Relaxed structures: Pna21 ZnGeN2(010) on Pmc21 AlGaN2(100) [wurtzite (11-20)]

1 cell of ZnGeN2(010) on 1 of AlGaN2(100), with [001] along [001]; the film is strained by −0.1% and −1.8% in the plane and +0.7% along its normal. The learned potential PET-MAD placed the film on the substrate, for up to three pairs of terminations. DFT then relaxed up to 6 Å on each side of the interface, with the rest of the substrate held and the rest of the film rigid, and the same atoms of each slab alone.

The interface (12 Al, 12 Ga, 12 Ge, 48 N and 12 Zn atoms), relaxed in r2SCAN+rVV10:
96
Lattice="5.0877 0 0 0 5.4351 0 0 0 50.4" pbc="T T F"
N 0.616 0.947 6.849
N 3.158 4.485 6.849
Ga 2.424 0.736 7.029
Ga 4.968 4.695 7.028
Al 0.004 1.836 8.357
N 3.204 1.845 8.381
N 0.656 3.588 8.382
Al 2.545 3.597 8.355
Ga 2.541 0.906 9.982
N 0.579 0.953 9.958
N 3.122 4.481 9.958
Ga 5.083 4.528 9.982
N 3.194 1.85 11.532
Al 5.086 1.818 11.533
N 0.649 3.585 11.532
Al 2.541 3.617 11.533
N 0.58 0.944 13.101
Ga 2.542 0.915 13.101
N 3.124 4.491 13.101
Ga 5.086 4.52 13.101
Al 0 1.816 14.672
N 3.199 1.854 14.672
N 0.655 3.581 14.672
Al 2.544 3.619 14.672
N 0.58 0.944 16.242
Ga 2.542 0.915 16.242
N 3.124 4.491 16.242
Ga 5.086 4.52 16.242
Al 0 1.816 17.813
N 3.199 1.854 17.813
N 0.655 3.581 17.813
Al 2.544 3.619 17.813
N 0.584 0.942 19.384
Ga 2.542 0.915 19.382
N 3.128 4.496 19.377
Ga 5.085 4.521 19.377
N 0.652 3.584 20.936
Al 2.54 3.621 20.942
Al 0.004 1.818 20.953
N 3.198 1.851 20.964
N 0.582 0.938 22.53
Ga 2.538 0.904 22.517
N 3.129 4.494 22.501
Ga 5.085 4.514 22.517
N 0.663 3.569 24.034
Al 0.021 1.848 24.081
N 3.195 1.847 24.139
Al 2.519 3.652 24.078
N 3.072 4.604 25.572
Ge 2.566 0.909 25.654
N 0.684 1.041 25.684
Zn 5.081 4.505 25.656
N 3.23 1.735 27.163
Zn 2.547 3.648 27.246
Ge 5.077 1.788 27.26
N 0.535 3.55 27.376
N 0.537 0.831 28.752
Zn 2.551 0.916 28.875
Ge 5.077 4.495 28.871
N 3.234 4.445 28.974
N 0.691 3.724 30.394
Zn 0.006 1.813 30.469
Ge 2.537 3.666 30.489
N 3.079 1.893 30.58
N 3.079 4.611 31.994
Ge 2.539 0.95 32.09
Zn 0.005 4.533 32.106
N 0.692 1.006 32.19
N 3.236 1.722 33.616
Ge 5.083 1.778 33.716
Zn 2.548 3.63 33.702
N 0.536 3.552 33.812
N 0.536 0.834 35.226
Zn 2.548 0.913 35.337
Ge 5.084 4.495 35.323
N 3.236 4.44 35.421
N 0.692 3.722 36.85
Zn 0.005 1.815 36.932
Ge 2.539 3.668 36.947
N 3.079 1.893 37.043
N 3.079 4.611 38.458
Ge 2.539 0.95 38.553
Zn 0.005 4.533 38.569
N 0.692 1.006 38.653
N 3.228 1.715 40.087
Zn 2.543 3.627 40.125
Ge 5.075 1.778 40.168
N 0.528 3.555 40.268
N 0.527 0.836 41.689
Ge 0.008 4.504 41.797
Zn 2.533 0.882 41.858
N 3.247 4.456 41.893
Ge 2.448 3.376 43.126
Zn 4.949 1.912 43.264
N 0.706 3.692 43.287
N 3.079 1.807 43.576

The strained slab of Pna21 ZnGeN2(010) alone (12 Ge, 24 N and 12 Zn atoms), relaxed in r2SCAN+rVV10:
48
Lattice="5.0877 0 0 0 5.4351 0 0 0 32" pbc="T T F"
N 3.068 4.515 6.94
N 0.699 0.969 7.236
Zn 4.945 4.619 7.25
Ge 2.445 0.661 7.375
N 3.24 1.735 8.632
Ge 0.002 1.784 8.721
Zn 2.535 3.602 8.658
N 0.533 3.551 8.833
N 0.525 0.839 10.256
Ge 5.073 4.498 10.348
Zn 2.54 0.911 10.383
N 3.226 4.434 10.432
N 0.686 3.724 11.869
Zn 0 1.815 11.954
Ge 2.533 3.669 11.96
N 3.074 1.895 12.059
N 3.073 4.612 13.474
Ge 2.534 0.951 13.569
Zn 0 4.534 13.585
N 0.686 1.007 13.669
N 3.231 1.724 15.095
Ge 5.078 1.779 15.195
Zn 2.543 3.631 15.181
N 0.531 3.553 15.292
N 0.531 0.836 16.706
Zn 2.543 0.914 16.816
Ge 5.079 4.497 16.803
N 3.231 4.441 16.9
N 0.686 3.724 18.329
Zn 0 1.816 18.412
Ge 2.534 3.669 18.426
N 3.074 1.895 18.523
N 3.073 4.612 19.937
Ge 2.534 0.951 20.033
Zn 0 4.534 20.049
N 0.686 1.007 20.133
N 3.223 1.717 21.566
Ge 5.07 1.779 21.648
Zn 2.538 3.628 21.604
N 0.523 3.557 21.748
N 0.522 0.838 23.169
Zn 2.527 0.883 23.337
Ge 0.003 4.505 23.276
N 3.242 4.457 23.373
Ge 2.443 3.377 24.605
Zn 4.943 1.914 24.743
N 0.701 3.693 24.766
N 3.074 1.808 25.056

The interface (12 Al, 12 Ga, 12 Ge, 48 N and 12 Zn atoms), relaxed in r2SCAN+rVV10:
96
Lattice="5.0877 0 0 0 5.4351 0 0 0 50.4" pbc="T T F"
N 0.616 0.947 6.856
N 3.158 4.485 6.857
Ga 2.424 0.736 7.036
Ga 4.968 4.695 7.036
Al 0.004 1.836 8.364
N 3.204 1.845 8.389
N 0.656 3.588 8.39
Al 2.545 3.597 8.363
Ga 2.541 0.906 9.989
N 0.579 0.953 9.966
N 3.122 4.481 9.965
Ga 5.083 4.528 9.99
N 3.194 1.85 11.539
Al 5.086 1.818 11.541
N 0.649 3.585 11.54
Al 2.541 3.617 11.54
N 0.58 0.944 13.108
Ga 2.542 0.915 13.108
N 3.124 4.491 13.108
Ga 5.086 4.52 13.108
Al 0 1.816 14.679
N 3.199 1.854 14.679
N 0.655 3.581 14.679
Al 2.544 3.619 14.679
N 0.58 0.944 16.25
Ga 2.542 0.915 16.25
N 3.124 4.491 16.25
Ga 5.086 4.52 16.25
Al 0 1.816 17.821
N 3.199 1.854 17.821
N 0.655 3.581 17.821
Al 2.544 3.619 17.821
N 0.584 0.941 19.39
Ga 2.542 0.915 19.386
N 3.127 4.496 19.381
Ga 5.084 4.522 19.39
N 3.197 1.855 20.939
Al 5.084 1.819 20.959
N 0.653 3.588 20.97
Al 2.547 3.621 20.95
Ga 2.549 0.928 22.528
N 0.587 0.951 22.535
N 3.123 4.508 22.503
Ga 5.073 4.538 22.521
N 3.207 1.89 24.034
Al 5.057 1.816 24.089
N 0.654 3.618 24.145
Al 2.57 3.62 24.083
N 3.218 4.468 25.585
N 0.511 0.876 25.679
Zn 2.559 0.915 25.654
Ge 5.036 4.5 25.663
N 0.541 3.571 27.156
Ge 5.076 1.802 27.254
Zn 2.554 3.651 27.267
N 3.238 1.738 27.375
N 0.696 1.01 28.755
Ge 2.543 0.951 28.884
Zn 5.087 4.538 28.867
N 3.078 4.616 28.983
N 3.076 1.896 30.391
Zn 0.003 1.814 30.49
Ge 2.536 3.667 30.483
N 0.689 3.726 30.575
N 3.233 4.443 32.001
Zn 2.545 0.915 32.087
Ge 5.08 4.498 32.101
N 0.533 0.837 32.198
N 0.533 3.555 33.612
Ge 5.081 1.781 33.709
Zn 2.545 3.633 33.722
N 3.234 1.726 33.806
N 0.689 1.008 35.235
Ge 2.537 0.954 35.332
Zn 0.002 4.535 35.318
N 3.077 4.614 35.429
N 3.076 1.897 36.843
Ge 2.536 3.671 36.939
Zn 0.002 1.818 36.955
N 0.689 3.726 37.039
N 3.233 4.443 38.465
Zn 2.545 0.915 38.551
Ge 5.08 4.498 38.565
N 0.533 0.837 38.662
N 0.524 3.564 40.085
Zn 2.537 3.615 40.144
Ge 5.075 1.785 40.158
N 3.227 1.71 40.268
N 0.68 1.019 41.697
Ge 2.524 0.939 41.806
Zn 5.085 4.568 41.849
N 3.093 4.617 41.906
Ge 2.325 3.513 43.145
Zn 4.979 2.052 43.236
N 3.077 1.883 43.297
N 0.66 3.779 43.564

The strained slab of Pna21 ZnGeN2(010) alone (12 Ge, 24 N and 12 Zn atoms), relaxed in r2SCAN+rVV10:
48
Lattice="5.0877 0 0 0 5.4351 0 0 0 32" pbc="T T F"
N 3.19 4.394 6.961
N 0.529 0.849 7.232
Zn 2.439 0.701 7.269
Ge 4.865 4.648 7.36
N 0.542 3.552 8.623
Ge 5.065 1.793 8.714
Zn 2.536 3.599 8.663
N 3.222 1.718 8.834
N 0.678 1.022 10.259
Ge 2.525 0.944 10.363
N 3.066 4.603 10.437
Zn 5.08 4.551 10.366
N 3.071 1.892 11.867
Zn 5.083 1.815 11.973
Ge 2.534 3.665 11.95
N 0.685 3.724 12.053
N 3.229 4.441 13.479
Zn 2.541 0.913 13.565
Ge 5.077 4.496 13.579
N 0.529 0.836 13.676
N 0.529 3.553 15.09
Ge 5.077 1.779 15.187
Zn 2.541 3.631 15.2
N 3.23 1.724 15.284
N 0.685 1.006 16.713
Ge 2.533 0.952 16.81
Zn 5.086 4.534 16.796
N 3.073 4.612 16.907
N 3.072 1.895 18.321
Zn 5.086 1.816 18.433
Ge 2.532 3.669 18.417
N 0.685 3.724 18.517
N 3.229 4.441 19.943
Zn 2.541 0.913 20.029
Ge 5.077 4.496 20.043
N 0.529 0.836 20.14
Ge 5.071 1.783 21.636
N 0.52 3.562 21.563
Zn 2.533 3.614 21.622
N 3.224 1.709 21.746
N 0.676 1.017 23.175
Ge 2.52 0.938 23.284
Zn 5.081 4.566 23.326
N 3.089 4.615 23.384
Ge 2.321 3.511 24.623
Zn 4.975 2.05 24.714
N 3.073 1.881 24.775
N 0.656 3.777 25.041

The interface (12 Al, 12 Ga, 12 Ge, 48 N and 12 Zn atoms), relaxed in r2SCAN+rVV10:
96
Lattice="5.0877 0 0 0 5.4351 0 0 0 50.4" pbc="T T F"
N 3.234 1.844 6.818
N 0.689 3.591 6.818
Al 4.994 1.993 7.03
Al 2.449 3.441 7.033
Ga 2.554 0.9 8.334
Ga 0.01 4.534 8.336
N 0.597 0.937 8.386
N 3.14 4.497 8.388
Al 0.003 1.819 9.977
N 3.195 1.841 9.952
N 0.65 3.593 9.952
Al 2.546 3.615 9.978
N 0.588 0.94 11.53
Ga 2.547 0.913 11.526
Ga 0.003 4.521 11.526
N 3.132 4.494 11.53
Al 0 1.816 13.095
N 3.199 1.854 13.095
N 0.655 3.581 13.095
Al 2.544 3.619 13.095
N 0.58 0.944 14.666
Ga 2.542 0.915 14.666
N 3.124 4.491 14.666
Ga 5.086 4.52 14.666
Al 0 1.816 16.236
N 3.199 1.854 16.236
N 0.655 3.581 16.236
Al 2.544 3.619 16.236
N 0.58 0.944 17.807
Ga 2.542 0.915 17.807
N 3.124 4.491 17.807
Ga 5.086 4.52 17.807
Al 5.083 1.818 19.372
N 3.193 1.852 19.372
N 0.65 3.586 19.379
Al 2.542 3.619 19.379
N 0.578 0.94 20.925
Ga 2.532 0.915 20.941
N 3.124 4.494 20.953
Ga 5.085 4.523 20.952
N 3.195 1.848 22.5
Al 5.08 1.808 22.504
N 0.65 3.575 22.527
Al 2.536 3.604 22.507
N 0.596 0.907 23.997
Ga 2.509 0.939 24.08
Ga 0.009 4.545 24.079
N 3.13 4.493 24.096
N 3.076 1.88 25.635
Zn 5.075 1.781 25.681
Ge 2.557 3.617 25.674
N 0.684 3.739 25.734
N 3.226 4.45 27.173
Zn 2.535 0.919 27.288
Ge 5.07 4.503 27.293
N 0.527 0.829 27.398
N 0.529 3.545 28.781
Ge 5.069 1.775 28.897
Zn 2.543 3.631 28.898
N 3.227 1.726 29.003
N 0.683 1.002 30.417
Ge 2.529 0.945 30.517
Zn 5.085 4.528 30.498
N 3.071 4.608 30.604
N 3.07 1.89 32.018
Zn 5.084 1.812 32.13
Ge 2.531 3.664 32.114
N 0.683 3.72 32.214
N 3.228 4.437 33.64
Zn 2.54 0.909 33.726
Ge 5.075 4.492 33.74
N 0.528 0.831 33.837
Ge 5.076 1.774 35.348
N 0.528 3.549 35.251
N 3.228 1.719 35.445
Zn 2.54 3.627 35.361
N 0.683 1.002 36.874
Ge 2.531 0.947 36.971
Zn 5.085 4.529 36.957
N 3.071 4.608 37.068
N 3.07 1.89 38.482
Zn 5.084 1.812 38.594
Ge 2.531 3.664 38.578
N 0.683 3.72 38.678
Zn 2.535 0.906 40.149
N 3.22 4.43 40.111
Ge 5.067 4.492 40.192
N 0.52 0.835 40.293
N 0.519 3.55 41.713
Ge 0 1.783 41.821
N 3.239 1.735 41.917
Zn 2.524 3.596 41.882
Ge 2.44 0.655 43.15
N 0.698 0.971 43.311
Zn 4.94 4.627 43.288
N 3.071 4.521 43.6
